Relaxed crystal structures

Cu2ZnSiSe2S2 (Pmn21), relaxed in r2SCAN:
{"group": "Pmn2_1", "cell": {"a": 7.466, "b": 6.601, "c": 6.313}, "sites": [["Cu", "4b", 0.2516, 0.3453, 0], ["Zn", "2a", 0, 0.8389, 0.9676], ["Si", "2a", 0, 0.1767, 0.469], ["S", "4b", 0.2354, 0.3366, 0.3576], ["Se", "2a", 0, 0.8483, 0.3569], ["Se", "2a", 0, 0.1826, 0.8316]]}
